Relaxed point defects in ZnZr8N4 (I4/m)

Each is one defect in a periodic cell, named by the atoms that it adds and removes. Nearby atoms may have rearranged, and its site needn't be the most stable one. Unless it was free, the lattice is the bulk crystal's, which may come from another functional.

V in place of one Zn atom (N20VZn4Zr40, net moment 1.9 μB), relaxed in PBEsol:
65
Lattice="0 11.2231 0 5.6116 -5.6116 8.1531 22.4463 0 16.3062" pbc="T T T"
Zr 2.047 1.631 1.628
N 2.047 3.876 1.634
Zr 1.793 6.075 1.628
Zr 1.633 9.182 1.628
Zr 3.816 -0.459 3.263
N 3.578 1.74 3.268
Zr 3.569 3.983 3.263
Zr 3.985 7.661 3.263
N 3.877 -2.035 4.888
Zr 5.154 1.802 4.894
Zr 6.077 9.426 4.893
Zn 5.614 5.613 4.986
Zr 7.405 0.464 6.528
Zr 7.244 3.57 6.528
Zr 7.659 7.242 6.528
N 7.659 9.487 6.521
V 5.616 -5.609 8.155
Zr 6.083 -1.837 8.154
Zr 9.186 -1.622 8.154
N 7.359 2.031 8.155
Zr 9.603 2.043 8.154
Zr 9.387 5.147 8.155
N 9.197 7.357 8.154
Zn 11.226 0.002 9.781
N 9.489 3.571 9.787
Zr 11.688 3.825 9.781
Zr 10.766 7.403 9.781
N 12.965 7.657 9.787
Zr 12.858 -2.044 11.417
Zr 13.274 1.632 11.417
N 13.264 3.875 11.421
Zr 13.027 6.075 11.415
N 15.101 9.189 11.421
N 12.965 -3.572 13.041
Zr 15.039 -0.46 13.046
N 14.801 1.74 13.041
Zr 14.792 3.983 13.045
Zr 15.208 7.66 13.045
N 15.101 -2.041 14.675
Zr 17.3 -1.786 14.681
Zr 16.377 1.791 14.681
N 18.576 2.046 14.675
Zn 16.837 5.613 14.68
N 18.868 -1.741 16.308
Zr 18.678 0.469 16.308
Zr 18.462 3.573 16.307
N 20.707 3.584 16.308
Zr 18.879 7.237 16.308
Zr 21.983 7.453 16.308
N 20.407 -3.872 17.94
Zr 20.406 -1.627 17.934
Zr 20.821 2.046 17.934
Zr 20.661 5.152 17.934
Zn 22.448 0.002 19.476
Zr 21.989 -3.81 19.568
Zr 22.912 3.815 19.569
N 24.189 7.651 19.574
Zr 24.081 -2.044 21.198
Zr 24.497 1.632 21.198
N 24.488 3.875 21.194
Zr 24.251 6.076 21.2
Zr 26.433 -3.565 22.834
Zr 26.273 -0.46 22.834
N 26.018 1.739 22.828
Zr 26.018 3.984 22.835
